Relaxed structures: AuTc on amorphous ZrO2

The learned potential PET-MAD made the oxide and the electrode by melting and quenching. DFT then relaxed the atoms toward forces of 0.1 eV/Å.

A periodic stack of oxide and electrode (Au39O84Tc39Zr42), relaxed in r2SCAN:
204
Lattice="10.5 0 0 0 10.5 0 0 0 27.1866" pbc="T T T"
Zr 3.214 3.167 0.093
Zr 0.885 6.55 0.259
Zr 9.217 9.963 0.578
O 7.859 8.286 0.679
Zr 9.838 2.962 0.796
Zr 6.574 1.666 0.953
O 0.283 4.82 1.081
O 0.039 8.341 1.105
O 0.062 1.002 1.202
O 3.338 1.117 1.219
O 5.061 3.352 1.195
O 4.871 8.73 1.179
O 7.792 3.428 1.37
O 7.504 10.491 1.728
Zr 6.522 5.047 1.772
O 4.635 6.221 1.782
O 2.414 3.304 2.047
O 1.893 6.647 2.135
O 2.404 9.4 2.066
Zr 1.715 0.812 2.441
Zr 6.882 8.6 2.35
Zr 3.64 7.813 2.666
O 7.386 6.572 2.796
O 10.236 3.108 2.901
O 5.732 1.539 2.955
Zr 1.147 4.709 3.1
Zr 0.55 8.18 3.1
Zr 4.196 3.023 3.242
O 8.695 8.666 3.418
O 10.276 6.285 3.518
O 5.757 4.436 3.624
O 0.395 10.203 3.589
O 5.295 8.396 3.808
O 8.403 1.265 4.006
O 2.781 1.534 4.038
O 3.044 4.688 4.131
O 2.285 7.947 4.277
Zr 8.613 6.8 4.579
Zr 9.382 2.983 4.808
O 8.33 4.814 4.831
Zr 6.458 1.224 4.853
Zr 9.382 10.224 5.017
O 0.69 4.09 5.056
O 4.86 2.672 5.227
O 10.247 8.226 5.356
O 7.377 9.838 5.489
Zr 6.282 4.503 5.555
O 6.742 6.76 5.59
O 4.942 0.046 5.696
O 7.375 2.773 5.816
Zr 5.68 8.528 5.83
O 10.092 1.421 5.9
Zr 3.189 1.066 5.996
Zr 2.532 4.531 6.079
Zr 1.838 8.155 6.216
O 1.868 10.159 6.303
O 3.888 8.022 6.379
O 4.632 4.96 6.783
O 1.707 6.178 6.777
O 2.499 2.717 6.869
Au 9.511 0.924 7.968
Au 8.856 6.267 8.02
Au 8.735 3.556 8.234
Tc 4.89 5.194 8.763
Au 4.067 7.842 8.764
Au 4.238 0.101 8.861
Au 0.997 6.732 8.912
Au 9.51 8.777 8.886
Au 0.811 2.933 9.033
Au 7.088 10.414 9.014
Au 3.672 2.821 9.118
Au 6.855 7.754 9.227
Au 1.727 9.444 9.286
Au 6.45 2.507 9.356
Tc 6.933 5.128 9.631
Tc 3.048 5.731 10.349
Au 9.824 4.937 10.431
Au 10.012 0.54 10.516
Au 2.157 1.191 10.844
Au 5.447 9.115 11.223
Tc 1.82 3.962 11.337
Au 4.913 1.245 11.378
Tc 5.261 6.493 11.356
Tc 0.211 7.445 11.416
Tc 2.827 7.871 11.35
Tc 4.78 3.985 11.471
Au 7.632 0.944 11.696
Tc 8.356 8.681 11.72
Au 7.649 3.666 11.804
Tc 7.872 6.377 11.762
Au 0.349 10.004 12.85
Au 0.37 2.334 12.892
Tc 0.41 5.35 12.858
Au 3.153 10.171 12.901
Tc 3.16 5.345 13.077
Tc 3.203 2.714 13.171
Tc 1.684 7.584 13.447
Tc 5.86 5.253 13.495
Tc 5.751 2.61 13.644
Tc 4.497 7.614 13.735
Tc 5.877 9.997 13.671
Tc 9.583 7.749 13.852
Tc 8.265 9.924 13.941
Au 8.509 2.321 14.041
Tc 8.545 5.236 14.003
Tc 7.069 7.513 14.196
Tc 1.679 3.881 14.832
Au 1.58 1.073 15.102
Tc 4.285 1.073 15.126
Tc 4.239 4.01 15.158
Tc 3.083 9.099 15.389
Tc 2.961 6.369 15.53
Tc 6.825 3.92 15.617
Au 0.285 6.114 15.594
Tc 0.666 8.888 15.663
Au 6.847 1 15.819
Tc 5.557 6.246 15.841
Tc 5.651 8.993 15.951
Au 9.573 0.702 16.136
Au 9.582 3.653 16.238
Tc 8.164 6.225 16.235
Tc 8.31 8.628 16.163
Tc 2.401 2.8 17.128
Tc 4.635 2.248 17.206
Tc 2.886 0.198 17.367
Tc 3.935 7.8 17.457
Tc 1.371 7.837 17.633
Au 3.887 5.001 17.763
Au 7.613 2.213 18.128
Au 1.04 5.082 18.051
Au 6.899 4.849 18.198
Au 6.615 7.59 18.237
Au 5.378 10.179 18.442
Au 0.088 2.448 18.473
Au 9.449 7.308 18.473
Au 0.3 10.214 18.505
Au 8.104 10.041 18.591
Tc 2.755 9.252 19.153
O 6.472 3.949 20.212
O 4.539 5.986 20.489
O 5.335 1.02 20.719
O 3.251 2.832 20.941
O 8.251 6.031 20.879
O 1.672 5.356 20.96
Zr 6.402 6.985 21.043
O 1.093 7.855 21.148
O 8.051 1.979 21.22
Zr 10.283 6.235 21.155
O 2.9 9.64 21.175
Zr 4.836 4.069 21.306
O 10.097 4.075 21.369
O 6.807 8.886 21.393
Zr 0.644 9.917 21.445
Zr 8.053 3.899 21.581
Zr 2.986 6.851 21.618
Zr 6.962 0.404 21.724
Zr 3.611 0.938 21.738
O 1.286 1.327 21.678
Zr 1.511 3.492 21.944
O 9.204 9.992 21.899
O 6.329 5.278 22.433
O 4.842 7.584 22.402
O 3.36 4.86 22.673
O 5.5 2.965 23.023
O 9.99 6.411 23.082
O 5.216 0.146 23.165
O 0.704 9.446 23.535
O 3.015 1.654 23.587
O 8.411 3.764 23.623
O 2.571 7.159 23.557
O 7.615 0.761 23.805
O 1.154 3.909 23.949
Zr 5.412 8.693 23.928
Zr 9.116 9.844 23.934
O 7.491 8.519 24.1
Zr 6.043 4.661 24.375
O 10.068 1.135 24.615
Zr 2.751 5.234 24.618
Zr 4.937 1.711 24.699
Zr 9.694 5.307 24.734
O 7.651 5.847 24.796
O 4.687 6.12 24.906
Zr 1.887 8.491 24.927
O 3.695 9.402 24.876
Zr 8.398 2.28 25.028
Zr 1.521 1.491 25.078
O 4.078 3.651 25.222
O 1.132 6.387 25.371
O 6.496 2.905 25.518
O 5.724 8.199 25.933
O 9.217 9.212 25.907
O 3.412 1.449 26.029
Zr 7.727 7.523 25.999
O 9.451 3.697 26.055
O 1.603 10.229 26.118
O 9.489 6.488 26.427
O 5.567 0.635 26.688
O 1.296 2.717 26.66
O 2.749 7.93 26.839
O 2.93 5.251 26.857
O 8.431 1.398 26.993
Zr 4.582 6.789 26.962
O 6.469 5.939 27.143
Zr 3.655 10.062 27.115

A periodic stack of oxide and electrode (Au39O84Tc39Zr42), relaxed in r2SCAN:
204
Lattice="10.5 0 0 0 10.5 0 0 0 27.9326" pbc="T T T"
Zr 6.897 5.833 0.139
Zr 2.032 3.476 0.328
O 5.803 10.075 0.316
Zr 7.094 1.333 0.375
O 2.979 1.613 0.536
Zr 9.364 3.659 0.655
O 0.571 5.039 0.915
O 2.908 6.797 1.253
O 0.328 2.483 1.445
O 0.145 7.623 1.41
Zr 9.11 9.193 1.361
O 7.692 3.155 1.605
O 8.653 5.506 1.647
Zr 2.031 8.812 1.746
O 3.362 3.786 1.907
O 5.883 5.469 1.939
O 5.723 1.571 1.984
O 0.414 10.079 2.025
O 8.43 0.581 2.185
O 3.453 10.197 2.418
Zr 3.81 1.784 2.515
Zr 3.854 5.679 2.678
O 8.065 8.209 2.663
Zr 0.027 6.069 2.819
Zr 10.446 1.273 3.087
Zr 7.398 4.755 3.162
O 1.91 1.837 3.541
O 1.772 5.38 3.642
O 2.324 8.219 3.625
Zr 7.096 1.291 3.725
O 4.69 7.253 3.701
O 6.027 9.985 3.673
O 6.208 3.322 3.863
O 8.939 2.381 3.969
O 9.311 5.018 4.102
Zr 4.186 9.283 4.217
O 10.362 7.434 4.345
O 4.247 1.388 4.55
Zr 7.25 8.524 4.463
O 4.119 4.745 4.587
O 7.087 6.269 4.678
O 8.252 10.288 4.828
O 0.315 0.478 5.037
Zr 2.194 1.313 5.479
Zr 1.534 7.889 5.542
Zr 2.082 4.677 5.563
O 2.808 9.817 5.608
Zr 5.245 3.08 5.669
O 0.719 3.159 5.658
Zr 5.087 6.416 5.691
O 5.521 8.423 5.718
O 6.99 2.026 5.795
Zr 9.172 6.206 5.837
Zr 9.148 2.84 5.987
O 3.096 6.644 6.086
O 8.429 8.101 6.175
O 3.2 2.993 6.345
O 0.665 5.987 6.291
Zr 9.468 10.019 6.444
O 5.627 4.71 6.695
O 8.667 4.56 6.783
O 0.524 8.895 6.884
O 9.47 1.395 7.249
Au 7.057 8.169 8.277
Au 2.635 2.08 8.477
Au 5.939 5.768 8.646
Au 8.494 10.312 9.195
Au 0.852 9.607 9.419
Au 3.503 9.957 9.377
Au 10.117 1.99 9.586
Au 3.841 4.382 9.882
Au 1.263 6.784 9.885
Au 9.248 7.8 9.95
Au 3.947 7.157 10.14
Au 6.04 9.817 10.288
Au 4.95 1.866 10.436
Au 6.984 4.013 10.523
Au 1.137 4.143 10.528
Tc 6.721 7.069 10.844
Tc 2.026 1.534 10.944
Au 9.253 5.441 11.206
Au 7.87 1.472 11.382
Tc 10.137 10.341 11.698
Tc 2.194 8.579 11.797
Tc 3.667 10.445 12.123
Tc 7.934 9.079 12.241
Tc 0.032 2.185 12.3
Tc 3.25 3.187 12.326
Tc 5.241 5.331 12.273
Tc 5.24 8.105 12.382
Tc 10.329 7.821 12.496
Tc 5.832 2.984 12.866
Tc 5.913 0.167 12.969
Tc 3.163 6.516 13.078
Au 0.751 5.312 13.222
Tc 7.571 6.631 13.214
Tc 1.492 0.493 13.275
Au 8.418 3.964 13.322
Au 8.047 1.391 14.145
Tc 4.081 1.613 14.139
Tc 9.612 9.508 14.22
Au 1.705 2.951 14.507
Tc 4.081 4.331 14.506
Au 1.585 8.432 14.499
Tc 5.534 6.655 14.569
Tc 7.108 9.033 14.599
Tc 9.632 7.028 14.817
Au 4.239 9.145 14.751
Tc 6.136 3.046 15.371
Au 10.385 1.276 15.593
Au 10.107 4.3 15.614
Tc 2.967 6.437 15.658
Tc 5.857 0.532 15.792
Au 7.574 5.235 15.792
Au 2.378 0.377 15.929
Tc 4.05 2.527 16.62
Tc 8.383 10.336 16.571
Tc 8.209 2.401 16.753
Tc 2.249 4.343 16.814
Tc 4.907 5.064 16.778
Au 7.653 7.687 16.842
Tc 10.327 8.75 16.765
Tc 0.766 6.438 16.89
Tc 4.79 7.602 16.967
Tc 2.42 8.584 17.332
Tc 6.282 1.8 17.89
Tc 0.017 3.122 17.994
Au 3.809 0.325 18.261
Au 6.337 9.668 18.316
Au 0.831 0.316 18.511
Au 3.221 6.027 18.83
Tc 9.004 9.218 18.824
Au 8.002 4.002 18.915
Au 9.08 6.495 18.89
Au 2.506 2.623 19.038
Tc 0.761 4.94 19.025
Au 6.283 6.324 18.966
Tc 1.047 7.96 19.064
Au 8.787 1.317 19.216
Au 5.091 3.8 19.173
Au 4.257 8.366 19.566
O 8.068 8.992 20.819
O 4.478 10.072 21.029
O 0.852 5.095 21.064
O 1.364 8.391 21.318
O 5.675 2.994 21.487
O 8.602 3.616 21.742
Zr 2.384 6.383 21.685
Zr 9.841 8.758 21.73
Zr 6.301 9.444 21.733
O 3.46 4.817 22.001
O 9.834 0.175 22.238
Zr 2.93 9.677 22.242
O 9.226 6.736 22.303
Zr 3.936 2.979 22.369
Zr 9.938 4.822 22.441
O 2.682 1.314 22.536
O 3.613 7.721 22.665
O 7.022 0.422 22.87
Zr 7.012 3.408 22.963
O 6.496 7.877 22.977
O 4.668 9.814 23.502
O 1.404 6.279 23.635
O 5.875 4.804 23.863
O 9.455 8.742 23.894
O 1.575 9.865 23.886
Zr 8.912 0.333 23.969
O 5.262 2.391 23.987
O 0.361 3.761 23.997
O 8.46 4.821 24.103
Zr 8.209 6.92 24.133
O 2.984 3.355 24.349
Zr 1.794 1.382 24.407
O 7.938 2.231 24.431
Zr 4.843 7.789 24.369
Zr 5.777 0.556 24.715
O 10.335 1.368 25.002
Zr 0.929 8.134 25.042
Zr 1.804 4.839 25.113
O 4.057 5.986 25.309
O 7.469 10.068 25.303
O 9.84 6.675 25.361
O 6.733 7.3 25.448
O 2.942 8.162 25.409
Zr 9.317 3.347 25.475
Zr 4.905 4.024 25.469
O 3.195 0.89 25.661
O 5.082 9.359 25.901
O 5.669 1.56 26.648
O 0.678 3.578 26.566
O 1.562 6.32 26.567
O 0.249 8.581 26.82
O 3.226 4.239 26.866
O 6.166 4.444 26.92
Zr 6.845 8.873 26.922
O 8.855 4.973 27.033
Zr 3.449 7.104 27.135
O 8.598 2.364 27.193
Zr 4.048 0.216 27.382
Zr 10.169 6.628 27.431
O 5.451 7.199 27.7
O 8.249 10.177 27.767
O 8.237 7.549 27.855
O 3.003 9.023 27.888

A periodic stack of oxide and electrode (Au39O84Tc39Zr42), relaxed in r2SCAN:
204
Lattice="10.5 0 0 0 10.5 0 0 0 27.289" pbc="T T T"
Zr 4.079 0.847 0.12
O 2.429 2.377 0.081
O 4.996 5.628 0.112
Zr 7.03 9.629 0.094
O 9.023 3.4 0.241
Zr 7.144 2.367 0.254
Zr 3.31 4.338 0.263
O 5.022 2.773 0.402
O 1.043 8.386 0.418
O 0.29 0.976 0.691
O 8.233 0.731 0.823
O 9.004 8.92 0.764
O 2.612 10.397 0.982
O 2.277 5.951 1.067
O 7.304 6.19 1.147
O 5.803 0.426 1.21
O 10.098 6.016 1.601
Zr 5.337 6.918 1.641
O 0.79 3.552 1.682
O 4.012 8.381 1.812
O 6.643 8.562 1.986
Zr 1.834 1.744 2.09
O 7.103 3.216 2.128
Zr 1.993 8.776 2.187
O 3.435 3.975 2.345
Zr 9.21 3.959 2.275
Zr 9.47 0.123 2.398
O 3.856 1.376 2.447
Zr 8.576 7.32 2.411
Zr 5.242 2.809 2.931
Zr 1.707 5.098 2.934
O 1.029 0.058 2.989
Zr 5.026 9.992 2.99
O 9.577 2.1 3.137
O 10.078 8.616 3.109
O 8.24 5.406 3.337
O 5.334 6.295 3.479
O 1.889 7.112 3.522
O 3.217 9.654 3.836
O 5.965 1.091 3.86
O 10.452 4.488 4.036
O 8.383 10.304 4.056
O 1.791 2.289 4.158
O 8.118 7.541 4.505
O 5.069 3.518 4.77
O 5.761 9.133 4.773
O 2.42 5.035 4.904
Zr 2.024 0.262 5.054
Zr 10.302 2.612 5.202
Zr 8.874 5.596 5.23
Zr 5.778 7.122 5.189
Zr 9.677 8.923 5.268
Zr 6.987 0.122 5.495
O 10.487 0.602 5.506
Zr 2.057 6.972 5.545
O 1.323 8.924 5.719
O 8.629 3.638 5.819
O 10.373 6.85 5.774
Zr 3.024 3.261 5.901
O 6.899 5.641 6.044
O 3.988 7.161 5.968
O 3.346 1.265 6.081
O 6.714 1.775 6.515
Zr 6.242 3.679 6.492
O 8.265 9.464 6.535
O 1.123 3.139 6.609
O 4.385 3.856 7.203
Au 2.065 9.082 8.106
Au 4.906 8.884 8.664
Au 3.284 0.968 8.874
Au 8.839 0.729 8.987
Au 6.094 0.82 8.994
Au 0.824 2.228 8.987
Au 8.822 3.463 9.201
Au 5.769 6.365 9.185
Au 0.409 7.144 9.201
Au 8.454 6.11 9.268
Au 3.057 6.562 9.338
Au 6.102 3.697 9.5
Au 7.92 8.758 9.617
Au 3.247 3.814 9.709
Au 0.36 9.85 10.367
Au 0.739 4.703 10.467
Tc 3.019 9.247 10.62
Au 4.704 1.909 11.209
Tc 7.44 1.855 11.226
Au 5.791 9.439 11.344
Tc 2.033 1.574 11.443
Tc 9.834 1.77 11.424
Tc 9.581 7.654 11.684
Au 6.967 6.657 11.766
Au 8.909 4.548 11.934
Au 4.288 7.042 11.864
Tc 1.675 7.865 11.947
Tc 8.744 10.196 12.225
Tc 2.656 4.856 12.438
Tc 3.361 10.357 12.645
Au 6.001 3.941 12.752
Tc 0.841 3.178 12.937
Tc 6.292 0.87 13.205
Tc 0.514 5.934 13.186
Tc 0.613 0.443 13.31
Au 3.595 2.5 13.71
Au 8.291 2.653 13.792
Au 6.789 8.732 13.847
Tc 10.072 8.571 13.873
Tc 5.496 6.197 14.205
Au 8.297 6.412 14.187
Tc 2.07 8.872 14.215
Tc 2.956 6.439 14.277
Tc 8.6 0.12 14.784
Tc 9.963 4.433 14.851
Tc 0.052 1.853 15.217
Tc 2.162 4.244 15.188
Tc 6.082 1.958 15.357
Au 4.579 8.373 15.446
Au 3.72 0.399 15.499
Tc 6.559 4.534 15.513
Tc 0.218 6.789 15.706
Tc 0.408 9.839 16.06
Tc 8.621 8.494 16.151
Tc 4.253 5.483 16.309
Tc 6.53 10.121 16.301
Tc 4.043 3.095 16.436
Au 8.457 2.814 16.732
Tc 2.25 8.451 16.756
Tc 8.777 5.582 16.86
Tc 1.72 1.7 17.002
Au 6.49 7.043 16.982
Tc 0.371 4.028 17.052
Tc 9.018 0.203 17.714
Au 1.976 6.061 17.737
Au 4.372 9.502 18.094
Au 6.068 4.301 18.185
Au 10.315 8.096 18.215
Au 6.66 1.56 18.347
Tc 1.707 10.262 18.396
Tc 7.161 9.351 18.527
Au 4.013 1.673 18.725
Tc 10.317 1.961 18.713
Au 4.391 6.757 18.767
Au 2.235 3.643 18.96
Tc 10.14 5.121 19.15
Au 8.026 6.831 19.339
Tc 8.486 3.695 19.441
O 1.046 6.054 20.449
O 6.151 9.388 20.519
O 1.92 10.022 20.47
O 9.744 2.304 20.699
Zr 10.493 0.198 20.87
O 4.023 4.327 20.909
Zr 3.944 9.682 20.913
O 9.729 8.828 21.036
O 4.497 1.072 21.05
O 7.106 3.702 21.053
Zr 2.871 5.858 21.375
Zr 5.154 2.874 21.623
O 4.009 7.67 21.596
Zr 10.276 6.989 21.675
Zr 7.625 8.803 21.68
O 6.535 6.631 21.842
O 9.521 5.07 22.248
O 0.886 1.267 22.418
O 8.565 0.019 22.518
Zr 10.446 3.191 22.482
Zr 7.515 5.03 22.544
O 1.538 4.547 22.551
O 1.385 7.58 22.701
O 8.743 7.446 23.006
O 3.378 10.125 23.101
O 3.685 2.669 23.238
O 5.924 3.953 23.284
O 3.663 5.748 23.319
Zr 5.204 7.033 23.33
O 6.095 1.277 23.491
O 8.765 2.86 23.518
O 6.414 8.866 23.48
Zr 2.334 1.277 23.851
Zr 8.141 1.055 24.17
O 6.85 6.146 24.426
Zr 2.011 8.353 24.414
O 1.116 2.879 24.546
Zr 2.268 4.708 24.471
Zr 5.053 10.06 24.507
O 4.053 8.2 24.581
Zr 5.315 2.795 24.836
Zr 8.425 7.737 24.954
O 1.505 10.23 25.164
O 3.935 1.206 25.316
O 1.956 6.579 25.358
O 10.456 8.148 25.394
O 3.835 4.074 25.543
O 8.392 9.734 25.514
O 9.76 1.311 25.61
O 6.654 1.152 25.873
O 6.808 3.743 25.957
O 9.048 6.135 26.134
O 1.234 4.557 26.443
O 6.877 7.784 26.373
Zr 6.989 5.671 26.534
O 5.052 9.693 26.473
Zr 10.298 9.953 26.514
Zr 0.314 2.701 26.723
Zr 0.507 6.526 27.012

A periodic stack of oxide and electrode (Au39O84Tc39Zr42), relaxed in r2SCAN:
204
Lattice="10.5 0 0 0 10.5 0 0 0 26.8497" pbc="T T T"
O 5.574 4.032 0.044
Zr 7.393 5.443 0.062
Zr 6.763 8.888 0.059
Zr 6.245 1.928 0.232
O 8.146 3.31 0.156
O 7.608 0.244 0.315
O 2.095 5.998 0.34
Zr 3.46 10.231 0.446
Zr 4.061 5.387 0.516
O 9.946 1.59 0.961
O 7.997 7.464 1.084
O 0.001 4.062 1.333
O 2.136 1.087 1.369
O 9.961 9.364 1.364
O 4.656 1.305 1.573
O 3.028 4.014 1.594
O 5.365 9.194 1.701
O 10.447 6.839 1.865
O 2.708 9.022 1.854
O 7.456 4.842 2.048
O 4.818 6.359 2.104
O 6.993 2.008 2.204
Zr 8.739 3.045 2.183
Zr 1.328 5.314 2.154
Zr 0.547 0.329 2.456
Zr 3.2 2.338 2.811
Zr 9.001 7.995 2.954
Zr 6.097 0.306 3.077
Zr 4.014 8.103 3.08
O 7.848 9.717 3.189
O 9.632 1.527 3.437
Zr 6.122 5.346 3.48
O 2.349 6.702 3.48
O 4.672 3.823 3.712
O 9.508 4.073 3.789
O 1.66 1.459 3.876
O 1.89 4.025 3.934
O 7.455 6.891 3.991
O 10.432 9.404 3.991
O 4.439 1.243 4.182
O 5.363 9.219 4.388
O 2.84 9.055 4.549
O 9.993 6.896 4.551
O 6.999 1.202 4.797
Zr 0.24 2.773 4.843
O 4.856 6.541 4.76
Zr 8.725 0.172 4.987
O 6.999 4.208 4.952
Zr 1.258 7.894 5.022
Zr 3.252 5.177 5.059
Zr 8.819 5.38 5.347
Zr 5.498 2.723 5.411
Zr 6.545 7.85 5.828
O 8.04 9.092 5.939
Zr 4.086 10.125 5.902
O 9.874 1.419 6.021
O 1.93 6.289 6.04
O 10.234 4.289 6.179
O 4.135 3.933 6.262
O 7.624 6.358 6.624
O 4.874 1.265 6.691
O 5.19 8.861 6.994
Au 1.735 9.552 7.479
Au 3.038 7.156 7.808
Au 1.352 1.592 8.156
Au 10.165 3.75 8.307
Au 8.43 1.583 8.676
Au 5.245 1.452 8.846
Au 7.376 7.026 8.807
Au 6.807 3.846 8.897
Tc 4.881 8.704 9.223
Au 1.429 5.644 9.415
Au 4.859 5.784 9.361
Au 2.98 3.253 9.604
Au 10.028 7.691 9.741
Au 7.821 9.678 9.806
Tc 2.309 8.492 10.037
Au 0.049 10.418 10.013
Tc 3.002 0.434 10.224
Au 8.892 5.176 10.358
Tc 10.171 2.631 10.655
Tc 5.289 9.988 10.946
Tc 6.988 1.843 10.963
Tc 4.773 2.28 11.421
Au 6.918 7.461 11.387
Tc 3.916 7.574 11.494
Tc 3.401 5.103 11.573
Tc 1.096 4.244 11.728
Au 6.224 4.729 11.685
Tc 1.685 1.687 11.771
Tc 1.326 6.917 11.93
Tc 1.679 9.45 12.213
Tc 8.474 3.065 12.341
Tc 9.713 8.875 12.258
Tc 10.061 0.768 12.654
Au 7.444 10.442 12.754
Au 9.628 5.566 12.964
Au 4.065 0.328 13.316
Au 3.096 3.202 13.567
Au 5.607 8.487 13.551
Tc 4.632 5.846 13.667
Tc 5.81 2.493 13.751
Tc 2.075 5.619 13.998
Au 8.064 7.446 13.983
Tc 2.94 8.012 13.961
Au 0.187 3.223 14.15
Tc 0.412 7.836 14.123
Au 7.244 4.756 14.424
Au 1.587 0.642 14.467
Tc 8.247 1.981 14.56
Tc 9.25 9.989 14.869
Tc 6.309 0.235 15.265
Tc 4.633 4.342 15.613
Tc 4.052 1.88 15.748
Au 10.377 5.587 15.803
Tc 4.822 7.107 15.803
Tc 4.151 9.542 15.847
Tc 6.989 8.586 16.142
Tc 1.3 8.937 16.152
Tc 10.261 1.579 16.321
Tc 1.909 3.07 16.301
Tc 2.373 6.777 16.253
Tc 9.402 8.054 16.345
Tc 6.498 2.663 16.375
Tc 8.851 3.557 16.52
Tc 2.33 0.49 17.115
Au 6.675 5.46 17.174
Au 7.726 0.356 17.667
Au 4.984 0.6 18.022
Au 4.01 3.192 18.177
Au 10.369 10.187 18.169
Au 1.577 4.922 18.25
Au 4.108 5.988 18.259
Au 0.587 7.452 18.447
Au 3.03 8.74 18.434
Tc 1.211 2.216 18.487
Au 9.119 5.341 18.544
Au 5.719 8.324 18.467
Tc 9.214 2.421 18.608
Au 8.365 8.139 18.812
O 7.598 2.309 20.104
O 10.499 2.832 20.271
O 4.815 3.728 20.52
O 6.904 5.861 20.542
O 0.013 10.036 20.536
O 2.419 1.33 20.648
O 5.31 0.346 20.698
Zr 7.27 0.394 20.759
Zr 6.781 3.931 20.913
O 4.664 8.207 20.93
O 9.997 6.334 21.16
O 2.276 5.036 21.274
Zr 10.457 8.269 21.376
Zr 0.22 4.542 21.524
Zr 6.549 7.448 21.494
O 2.037 8.38 21.519
O 7.988 9.025 21.546
Zr 3.572 10.173 21.455
Zr 0.451 1.148 21.583
Zr 3.26 3.078 21.555
Zr 3.324 6.806 21.651
O 8.945 1.159 22.046
O 8.622 4.149 22.237
O 1.242 2.829 22.614
O 3.888 1.412 22.808
O 6.255 3.273 22.775
O 5.117 6.513 22.754
O 6.714 0.356 22.948
O 1.567 0.2 23.07
O 7.788 7.147 23.236
O 10.187 8.787 23.286
O 4.062 9.335 23.334
O 3.438 3.925 23.425
Zr 8.002 2.227 23.522
O 0.326 5.295 23.488
O 2.786 7.1 23.612
Zr 8.184 9.302 23.694
Zr 8.761 5.474 23.909
Zr 5.058 0.443 24.318
Zr 2.221 2.039 24.418
Zr 1.865 9.039 24.405
Zr 5.209 3.844 24.528
O 8.71 0.542 24.612
O 9.196 3.415 24.593
Zr 4.777 7.476 24.647
Zr 1.897 5.617 24.811
O 6.289 8.962 24.754
O 6.971 5.003 24.85
O 6.513 2.084 25.001
O 0.85 7.235 25.211
O 2.88 0.226 25.278
O 4.122 2.309 25.34
O 4.023 5.529 25.288
O 0.474 1.516 25.454
O 1.577 3.764 25.544
O 8.688 8.707 25.774
O 3.488 8.399 25.85
O 9.229 5.805 26.012
O 0.768 9.435 26.119
O 5.296 0.09 26.34
Zr 10.248 3.195 26.307
Zr 9.626 0.132 26.372
O 5.875 6.921 26.443
Zr 10.198 7.648 26.827
